Relaxed crystal structures

LaYO3 (Pnma), relaxed in r2SCANh:
{"group": "Pnma", "cell": {"a": 6.08, "b": 8.514, "c": 5.874}, "sites": [["La", "4c", 0.0493, 0.25, 0.484], ["Y", "4a", 0, 0, 0], ["O", "4c", 0.4404, 0.25, 0.6296], ["O", "8d", 0.194, 0.5691, 0.6922]]}

Pb2Ti3O8 (C2/m), relaxed in r2SCANh:
{"group": "C2/m", "cell": {"a": 12.525, "b": 5.98, "c": 5.129, "beta": 109.71}, "sites": [["Pb", "4i", 0.301, 0, 0.8402], ["Ti", "2a", 0, 0, 0], ["Ti", "4h", 0, 0.2579, 0.5], ["O", "4i", 0.0841, 0, 0.3966], ["O", "4i", 0.4054, 0, 0.5398], ["O", "8j", 0.0876, 0.229, 0.8913]]}

Na3GeTe3 (P21/c), relaxed in r2SCANh:
{"group": "P2_1/c", "cell": {"a": 8.847, "b": 13.007, "c": 8.938, "beta": 119.47}, "sites": [["Na", "4e", 0.0097, 0.1539, 0.0276], ["Na", "4e", 0.234, 0.0602, 0.5254], ["Na", "4e", 0.4679, 0.7323, 0.2301], ["Ge", "4e", 0.3474, 0.0097, 0.9636], ["Te", "4e", 0.1605, 0.6193, 0.2259], ["Te", "4e", 0.2548, 0.1966, 0.8645], ["Te", "4e", 0.3347, 0.5296, 0.7391]]}

Na3GeTe3 (P21/c), relaxed in HSE06:
{"group": "P2_1/c", "cell": {"a": 8.842, "b": 13.079, "c": 8.987, "beta": 119.44}, "sites": [["Na", "4e", 0.0106, 0.1524, 0.0282], ["Na", "4e", 0.2329, 0.0582, 0.5259], ["Na", "4e", 0.468, 0.7345, 0.2336], ["Ge", "4e", 0.3472, 0.0101, 0.9639], ["Te", "4e", 0.1604, 0.6188, 0.2277], ["Te", "4e", 0.2549, 0.1962, 0.8652], ["Te", "4e", 0.3349, 0.5293, 0.7382]]}

RbScTe4 (P4/nbm), relaxed in r2SCANh:
{"group": "P4/nbm", "origin": 2, "cell": {"a": 6.708, "c": 9}, "sites": [["Rb", "2a", 0.25, 0.25, 0], ["Sc", "2b", 0.25, 0.25, 0.5], ["Te", "8m", 0.1027, 0.8973, 0.3083]]}

Pb2Ti3O8 (P21/m), relaxed in r2SCANh:
{"group": "P2_1/m", "cell": {"a": 10.471, "b": 3.786, "c": 8.899, "beta": 97.45}, "sites": [["Pb", "2e", 0.2268, 0.25, 0.2403], ["Pb", "2e", 0.558, 0.75, 0.3131], ["Ti", "2e", 0.0394, 0.25, 0.7761], ["Ti", "2e", 0.2453, 0.75, 0.9494], ["Ti", "2e", 0.1937, 0.75, 0.5733], ["O", "2e", 0.0835, 0.75, 0.7684], ["O", "2e", 0.197, 0.25, 0.9443], ["O", "2e", 0.1909, 0.25, 0.6233], ["O", "2e", 0.0875, 0.75, 0.1109], ["O", "2e", 0.0787, 0.75, 0.4034], ["O", "2e", 0.3484, 0.75, 0.8026], ["O", "2e", 0.3468, 0.75, 0.1273], ["O", "2e", 0.3423, 0.75, 0.4954]]}
